Relaxed structures: Zn0.5Mg0.5Se/Zn0.875Mg0.125Se on GaAs(001)

Each layer is strained to the substrate's lattice, and an alloy is one quasirandom cell.

A superlattice of the two layers (Mg15Se48Zn33), relaxed in r2SCAN:
96
Lattice="7.9917 0 0 0 7.9917 0 0 0 35.0736" pbc="T T T"
Zn 0.015 0.017 0.827
Mg 3.985 0.005 0.794
Mg 0.006 3.989 0.829
Mg 3.982 3.982 0.812
Se 6.046 0.045 2.278
Se 1.946 7.987 2.329
Se 1.997 4 2.399
Se 5.988 3.951 2.354
Zn 1.975 1.973 3.781
Zn 6.017 1.971 3.782
Zn 1.972 6.017 3.796
Mg 6.015 6.018 3.804
Se 3.994 1.941 5.167
Se 0.003 1.995 5.236
Se 3.932 6.05 5.245
Se 0.061 5.992 5.314
Zn 0.024 0.024 6.689
Zn 3.968 0.026 6.681
Zn 0.027 3.969 6.695
Mg 3.97 3.972 6.693
Se 5.99 0 8.07
Se 1.996 0.055 8.145
Se 6.049 3.999 8.139
Se 1.939 3.94 8.217
Zn 1.971 1.972 9.667
Mg 6.016 1.977 9.656
Mg 1.976 6.016 9.687
Mg 6.021 6.017 9.669
Se 3.939 1.997 11.12
Se 0.055 1.944 11.197
Se 4.002 5.982 11.197
Se 0 6.049 11.274
Zn 0.027 0.028 12.729
Mg 3.969 0.019 12.705
Mg 0.021 3.972 12.739
Mg 3.966 3.964 12.728
Se 6.047 0.065 14.169
Se 5.989 3.936 14.249
Se 1.942 0.002 14.255
Se 1.994 3.998 14.331
Zn 1.972 1.973 15.714
Zn 6.021 1.972 15.701
Zn 1.969 6.021 15.722
Mg 6.018 6.022 15.683
Se 4.001 1.938 17.093
Se 3.952 6.06 17.139
Se 7.989 1.994 17.175
Se 0.04 5.993 17.223
Zn 0.009 0.009 18.623
Zn 3.984 0.016 18.603
Zn 0.017 3.982 18.628
Mg 3.994 3.99 18.592
Se 2.002 0.007 20.045
Se 5.988 0.002 20.034
Se 1.961 3.993 20.093
Se 6.044 3.997 20.083
Zn 1.986 1.986 21.477
Zn 6.008 1.985 21.48
Zn 1.986 6.009 21.484
Zn 6.008 6.01 21.485
Se 0.009 1.992 22.896
Se 3.988 1.997 22.879
Se 0.004 6.001 22.915
Se 3.995 5.995 22.898
Zn 0.016 0.014 24.315
Zn 3.98 0.014 24.31
Zn 0.017 3.982 24.317
Zn 3.979 3.982 24.312
Se 1.993 0 25.749
Se 5.998 0.045 25.691
Se 5.994 3.939 25.704
Se 1.998 3.999 25.763
Zn 1.989 1.988 27.177
Zn 6.01 1.98 27.167
Zn 1.982 6.007 27.187
Mg 6 5.996 27.177
Se 0.002 2.001 28.622
Se 4.001 1.959 28.577
Se 3.942 6.041 28.635
Se 0.047 5.989 28.68
Zn 0.012 0.015 30.066
Zn 3.979 0.021 30.066
Zn 0.018 3.98 30.085
Mg 3.99 3.987 30.102
Se 1.993 0.009 31.501
Se 5.995 0.002 31.481
Se 1.937 3.991 31.581
Se 6.064 3.995 31.565
Zn 6.023 1.97 32.943
Zn 6.024 6.023 32.947
Zn 1.969 1.973 32.95
Zn 1.967 6.022 32.952
Se 3.993 1.997 34.317
Se 3.996 5.989 34.328
Se 0.004 1.939 34.398
Se 0 6.06 34.412
